Relaxed surfaces of CdS2Ta3P2 (P-3m1)

Miller indices refer to the conventional cell with roughly a = 3.3 Å, c = 30.6 Å. A slab's termination, or an adsorbate's site, needn't be the most stable one. Unless it was free, the lattice is the bulk crystal's, which may come from another functional.

A (0001) slab (2 Cd, 4 P, 4 S and 6 Ta atoms), relaxed in r2SCAN:
16
Lattice="3.3039 0 0 -1.652 2.8613 0 0 0 42.4786" pbc="T T F"
S 1.652 0.954 7.547
Ta 0 0 9.098
P 1.652 0.954 10.794
Ta 0 0 12.443
P 1.652 0.954 14.102
Ta 0 0 15.764
S 1.652 0.954 17.33
Cd 1.652 0.954 20.053
Cd 0 1.908 22.426
S 0 1.908 25.149
Ta 0 0 26.714
P 0 1.908 28.377
Ta 0 0 30.036
P 0 1.908 31.684
Ta 0 0 33.381
S 0 1.908 34.932

A (01-13) slab (8 Cd, 16 P, 16 S and 24 Ta atoms), relaxed in r2SCAN with the first 22 atoms held:
64
Lattice="3.3039 0 0 -1.652 31.9161 0 0 0 25.8551" pbc="T T F"
P 0 11.181 11.01
P 0 24.69 11.199
Ta 1.652 6.137 11.429
Ta 1.652 26.549 11.67
P 0 7.996 11.9
P 0 21.505 12.089
Cd 1.652 31.222 12.346
Ta 0 13.329 12.391
Ta 1.652 23.35 12.564
S 0 4.884 12.769
S 1.652 15.077 12.893
S 0 18.378 12.962
S 1.652 28.571 13.086
Ta 0 10.105 13.291
Cd 0 2.233 13.509
Ta 1.652 20.126 13.464
P 1.652 11.951 13.766
P 1.652 25.46 13.955
Ta 0 6.906 14.185
Ta 0 27.318 14.426
P 1.652 8.765 14.656
P 1.652 22.274 14.845
S 0 17.989 6.642
S 1.652 26.852 7.495
Ta 0 8.797 8.046
P 1.652 10.599 8.208
Ta 1.652 18.62 8.161
P 1.652 23.8 8.409
Ta 0 25.728 8.83
Cd 0 0.498 8.903
Ta 0 5.487 8.954
P 1.652 7.271 9.017
P 1.652 20.731 9.25
Ta 1.652 12.542 9.785
Ta 0 22.597 9.82
Cd 0 30.265 9.929
S 1.652 4.05 9.95
S 0 14.305 9.991
S 1.652 17.528 10.21
S 0 27.712 10.268
Ta 1.652 9.36 10.486
Ta 0 19.379 10.72
Cd 1.652 1.653 11.128
Cd 0 31.802 14.727
Ta 1.652 14.076 15.135
Ta 0 24.095 15.369
S 1.652 5.743 15.587
S 0 15.927 15.645
Cd 1.652 3.19 15.926
S 1.652 19.15 15.864
S 0 29.405 15.905
Ta 1.652 10.859 16.036
Ta 0 20.913 16.07
P 0 12.725 16.605
P 0 26.185 16.838
Ta 1.652 27.968 16.901
Cd 0 1.041 16.952
Ta 1.652 7.727 17.025
P 0 9.656 17.446
P 0 22.856 17.647
Ta 0 14.835 17.694
Ta 1.652 24.658 17.809
S 0 6.603 18.36
S 1.652 15.466 19.213

A (10-11) slab (8 Cd, 16 P, 16 S and 24 Ta atoms), relaxed in r2SCAN with the first 30 atoms held:
64
Lattice="3.3039 0 0 1.652 30.873 0 0 0 25.2629" pbc="T T F"
S 3.304 16.701 10.404
Ta 1.652 8.59 10.607
P 3.304 19.933 10.705
Cd 3.304 0.894 10.848
Ta 1.652 11.923 10.917
P 3.304 23.226 11.011
S 3.304 3.635 11.103
S 3.304 26.443 11.311
P 3.304 6.851 11.403
Ta 1.652 18.155 11.497
Cd 3.304 29.183 11.566
P 3.304 10.144 11.709
Ta 1.652 21.487 11.807
S 3.304 13.376 12.01
Ta 1.652 24.794 12.115
Ta 3.304 5.018 13.148
S 1.652 16.436 13.253
Ta 3.304 8.325 13.456
P 1.652 19.668 13.554
Cd 1.652 0.629 13.697
Ta 3.304 11.658 13.766
P 1.652 22.961 13.86
S 1.652 3.37 13.952
S 1.652 26.177 14.16
P 1.652 6.586 14.252
Ta 3.304 17.889 14.346
Cd 1.652 28.918 14.415
P 1.652 9.879 14.558
Ta 3.304 21.222 14.656
S 1.652 13.111 14.859
S 1.652 17.088 7.463
Ta 3.304 5.353 7.777
P 1.652 20.237 7.842
Ta 3.304 8.817 8.113
P 1.652 23.487 8.121
S 1.652 3.63 8.167
S 1.652 26.556 8.214
Cd 1.652 0.523 8.416
P 1.652 7.064 8.429
Ta 3.304 12.275 8.439
Ta 3.304 18.395 8.596
P 1.652 10.473 8.756
Ta 3.304 21.751 8.971
Cd 1.652 28.93 9.043
S 1.652 13.856 9.158
Ta 3.304 25.025 9.252
Ta 1.652 5.238 10.249
Ta 3.304 24.574 15.014
Ta 1.652 4.787 16.011
S 3.304 15.956 16.105
Cd 3.304 0.882 16.22
Ta 1.652 8.061 16.292
P 3.304 19.339 16.507
Ta 1.652 11.417 16.667
Ta 1.652 17.538 16.824
P 3.304 22.748 16.834
Cd 3.304 29.289 16.847
S 3.304 3.256 17.049
P 3.304 6.325 17.142
S 3.304 26.182 17.096
Ta 1.652 20.995 17.15
P 3.304 9.576 17.421
Ta 1.652 24.459 17.486
S 3.304 12.724 17.8

A (10-10) slab (8 Cd, 16 P, 16 S and 24 Ta atoms), relaxed in r2SCAN with the first 26 atoms held:
64
Lattice="3.3039 0 0 0 30.7401 0 0 0 26.3451" pbc="T T F"
Cd 0 1.253 11.265
S 0 4.006 11.265
P 0 7.236 11.265
P 0 10.543 11.265
S 0 13.789 11.265
S 1.652 16.951 12.219
P 1.652 20.197 12.219
P 1.652 23.504 12.219
S 1.652 26.734 12.219
Cd 1.652 29.487 12.219
Ta 0 5.572 13.173
Ta 0 8.894 13.173
Ta 0 12.241 13.173
Ta 0 18.499 13.173
Ta 0 21.847 13.173
Ta 0 25.168 13.173
Cd 1.652 1.253 14.126
S 1.652 4.006 14.126
P 1.652 7.236 14.126
P 1.652 10.543 14.126
S 1.652 13.789 14.126
S 0 16.951 15.08
P 0 20.197 15.08
P 0 23.504 15.08
S 0 26.734 15.08
Cd 0 29.487 15.08
Ta 0 5.397 7.777
Ta 0 8.89 7.773
Ta 0 12.387 7.798
S 1.652 3.723 8.341
P 1.652 7.163 8.255
P 1.652 10.611 8.255
S 1.652 14.037 8.363
Cd 1.652 0.662 8.879
S 0 26.56 9.125
S 0 17.088 9.254
P 0 20.241 9.328
P 0 23.496 9.317
Cd 0 29.001 9.73
Ta 1.652 8.883 10.237
Ta 1.652 5.524 10.258
Ta 1.652 12.262 10.284
Ta 1.652 18.477 10.27
Ta 1.652 21.843 10.323
Ta 1.652 25.132 10.3
Ta 1.652 5.608 16.045
Ta 1.652 8.897 16.022
Ta 1.652 12.263 16.075
Ta 1.652 18.478 16.061
Ta 1.652 21.858 16.109
Ta 1.652 25.216 16.087
Cd 0 1.739 16.615
P 0 7.244 17.028
P 0 10.499 17.017
S 0 13.652 17.091
S 0 4.18 17.22
Cd 1.652 30.078 17.466
S 1.652 16.703 17.983
S 1.652 27.017 18.004
P 1.652 20.129 18.09
P 1.652 23.577 18.09
Ta 0 18.353 18.547
Ta 0 21.85 18.572
Ta 0 25.343 18.568
